Relaxed structures: I4/m Ti5Te4(110) on Fm-3m InTe(110)

5 cells of Ti5Te4(110) on 5 of InTe(110), with [1-1-1] along [1-1-2]; the film is strained by +2.5% and −1.2% in the plane and −0.3% along its normal. The learned potential PET-MAD placed the film on the substrate, for up to three pairs of terminations. DFT then relaxed up to 6 Å on each side of the interface, with the rest of the substrate held and the rest of the film rigid, and the same atoms of each slab alone.

The interface (30 In, 70 Te and 50 Ti atoms), relaxed in r2SCAN+rVV10:
150
Lattice="4.3823 6.1975 0 -13.1468 12.3949 0 0 0 40.32" pbc="T T F"
Te -2.187 6.185 7.319
Te 2.195 6.185 7.319
Te -10.952 12.383 7.319
Te -6.57 12.383 7.319
Te -2.187 12.383 7.319
In -2.192 3.086 7.561
In -6.575 9.283 7.561
In -2.192 9.283 7.561
In -10.957 15.48 7.561
In -6.575 15.48 7.561
In -4.374 6.189 9.357
In 0.008 6.189 9.357
In -13.139 12.386 9.357
In -8.757 12.386 9.357
In -4.374 12.386 9.357
Te -0.001 3.088 9.703
Te -8.766 9.285 9.703
Te -4.383 9.285 9.703
Te -0.001 9.285 9.703
Te -8.766 15.482 9.703
In -2.192 3.096 11.839
In 2.191 3.096 11.839
Te -2.194 6.195 11.754
Te 2.189 6.195 11.754
In -6.574 9.294 11.839
In -2.192 9.294 11.839
Te -10.958 12.393 11.754
Te -6.576 12.393 11.754
Te -2.194 12.393 11.754
In -6.574 15.491 11.839
In -4.426 12.397 13.822
Te 0.006 3.09 13.919
In -4.394 6.225 13.871
In 0.023 6.177 13.856
Te 0.022 9.319 13.94
In -8.72 18.54 13.906
Te -8.787 9.285 14.023
Te -4.408 9.293 13.998
In -8.818 12.373 13.966
Te -8.723 15.48 14.009
Te -2.111 6.274 15.875
Te -2.253 12.382 15.893
Te 2.184 6.252 15.983
In 2.132 3.023 16.102
In -2.183 3.116 16.062
Te -6.479 12.335 16.052
In -6.644 9.248 16.243
In -2.154 9.309 16.156
Te -10.941 12.406 16.154
In -6.584 15.535 16.39
Te -0.107 3.162 18.139
Te 0.095 9.782 18.127
Te -4.483 8.759 18.179
In -8.655 12.553 18.22
Te -8.744 9.073 18.409
In -4.544 12.079 18.483
Te -8.695 15.772 18.507
In 1.994 5.297 18.733
In -1.851 5.623 18.761
In -5.826 6.042 18.806
Te -0.079 0.6 21.041
Te -6.253 10.58 20.991
Te -9.825 11.76 21.028
Ti -5.175 8.04 21.065
Te 0.77 8.067 21.117
Te -2.654 9.317 21.064
Ti -8.714 9.23 21.239
Ti -7.901 16.603 21.205
Ti -1.671 6.775 21.466
Ti 1.824 5.577 21.571
Te -4.141 5.568 21.829
Te -3.243 12.991 21.83
Te -6.764 14.169 21.769
Te -0.621 4.282 21.884
Te -10.306 15.427 21.882
Ti -4.236 10.613 22.922
Ti -7.754 11.837 22.936
Ti -1.564 1.938 22.977
Ti -0.678 9.439 23.012
Ti -11.237 13.096 22.992
Ti -3.343 7.848 23.444
Ti -6.784 9.061 23.412
Ti -10.341 10.268 23.432
Ti 0.197 6.593 23.518
Ti -9.341 17.7 23.465
Ti 1.17 3.781 23.928
Ti -2.361 5.06 23.896
Ti -5.835 6.306 23.882
Ti -4.974 13.755 23.862
Ti -8.429 14.938 23.864
Te 0.199 1.438 25.031
Te 1.094 8.89 25.03
Te -2.444 10.134 25.003
Te -5.938 11.361 24.974
Te -9.433 12.582 24.997
Ti 2.127 6.382 25.628
Ti -1.379 7.622 25.628
Ti -4.884 8.861 25.628
Ti -8.39 10.101 25.628
Ti -11.896 11.34 25.628
Te -0.335 5.066 25.844
Te -3.841 6.306 25.844
Te -7.347 7.545 25.844
Te -6.471 14.982 25.844
Te -9.976 16.222 25.844
Te 2.522 7.446 28.163
Te -0.983 8.686 28.163
Te -4.489 9.925 28.163
Te -7.995 11.165 28.163
Te -11.501 12.404 28.163
Ti 0.057 6.13 28.379
Ti -3.449 7.37 28.379
Ti -6.954 8.609 28.379
Ti -6.078 16.046 28.379
Ti -9.584 17.286 28.379
Te 1.102 3.606 28.984
Te -2.403 4.845 28.984
Te -5.909 6.084 28.984
Te -5.033 13.522 28.984
Te -8.539 14.761 28.984
Ti 0.127 1.262 30.137
Ti 1.004 8.699 30.137
Ti -2.502 9.938 30.137
Ti -6.008 11.178 30.137
Ti -9.514 12.417 30.137
Ti 1.955 5.907 30.513
Ti -1.551 7.147 30.513
Ti -5.057 8.386 30.513
Ti -8.563 9.626 30.513
Ti -7.686 17.063 30.513
Ti -0.599 4.358 31.045
Ti -4.105 5.598 31.045
Ti -3.228 13.035 31.045
Ti -6.734 14.274 31.045
Ti -10.24 15.514 31.045
Te -1.571 2.034 32.211
Te -0.695 9.472 32.211
Te -4.201 10.711 32.211
Te -7.707 11.95 32.211
Te -11.212 13.19 32.211
Ti 3.86 5.698 32.45
Ti 0.354 6.937 32.45
Ti -3.152 8.177 32.45
Ti -6.658 9.416 32.45
Ti -10.164 10.656 32.45
Te 1.421 4.451 32.997
Te -2.084 5.69 32.997
Te -5.59 6.93 32.997
Te -4.714 14.367 32.997
Te -8.22 15.606 32.997

The strained slab of I4/m Ti5Te4(110) alone (40 Te and 50 Ti atoms), relaxed in r2SCAN+rVV10:
90
Lattice="4.3823 6.1975 0 -13.1468 12.3949 0 0 0 25.6" pbc="T T F"
Te -0.104 0.617 6.82
Te 0.772 8.053 6.82
Te -2.734 9.293 6.82
Te -6.239 10.533 6.82
Te -9.745 11.771 6.82
Ti 1.837 5.577 7.394
Ti -1.67 6.817 7.393
Ti -5.176 8.056 7.394
Ti -8.68 9.296 7.393
Ti -7.805 16.733 7.393
Te -0.616 4.296 7.592
Te -4.123 5.536 7.593
Te -3.246 12.972 7.593
Te -6.752 14.212 7.593
Te -10.258 15.451 7.593
Ti -1.572 1.995 8.76
Ti -0.696 9.431 8.76
Ti -4.201 10.671 8.76
Ti -7.707 11.911 8.76
Ti -11.213 13.15 8.76
Ti 3.735 5.352 9.294
Ti 0.228 6.593 9.293
Ti -3.277 7.832 9.293
Ti -6.783 9.071 9.294
Ti -10.289 10.311 9.293
Ti 1.173 3.79 9.666
Ti -2.333 5.029 9.665
Ti -5.839 6.268 9.666
Ti -4.963 13.705 9.666
Ti -8.468 14.944 9.666
Te 0.207 1.456 10.809
Te 1.084 8.892 10.809
Te -2.422 10.132 10.809
Te -5.928 11.371 10.809
Te -9.434 12.611 10.809
Ti 2.129 6.38 11.425
Ti -1.377 7.619 11.425
Ti -4.883 8.858 11.425
Ti -8.389 10.098 11.425
Ti -11.894 11.337 11.425
Te -0.334 5.064 11.641
Te -3.84 6.303 11.641
Te -7.345 7.542 11.641
Te -6.469 14.979 11.641
Te -9.975 16.219 11.641
Te 2.524 7.444 13.961
Te -0.982 8.683 13.961
Te -4.487 9.923 13.961
Te -7.993 11.162 13.961
Te -11.499 12.402 13.961
Ti 0.059 6.128 14.176
Ti -3.447 7.367 14.176
Ti -6.953 8.607 14.176
Ti -6.076 16.044 14.176
Ti -9.582 17.283 14.176
Te 1.104 3.603 14.781
Te -2.402 4.842 14.781
Te -5.907 6.082 14.781
Te -5.031 13.519 14.781
Te -8.537 14.758 14.781
Ti 0.129 1.259 15.934
Ti 1.006 8.696 15.934
Ti -2.5 9.935 15.934
Ti -6.006 11.175 15.934
Ti -9.512 12.414 15.934
Ti 1.957 5.905 16.31
Ti -1.549 7.144 16.31
Ti -5.055 8.384 16.31
Ti -8.561 9.623 16.31
Ti -7.684 17.06 16.31
Ti -0.597 4.355 16.843
Ti -4.103 5.595 16.843
Ti -3.226 13.032 16.843
Ti -6.732 14.271 16.843
Ti -10.238 15.511 16.843
Te -1.57 2.032 18.009
Te -0.693 9.469 18.009
Te -4.199 10.708 18.009
Te -7.705 11.948 18.009
Te -11.211 13.187 18.009
Ti 3.861 5.695 18.248
Ti 0.356 6.934 18.248
Ti -3.15 8.174 18.248
Ti -6.656 9.413 18.248
Ti -10.162 10.653 18.248
Te 1.423 4.448 18.794
Te -2.083 5.688 18.794
Te -5.589 6.927 18.794
Te -4.712 14.364 18.794
Te -8.218 15.604 18.794
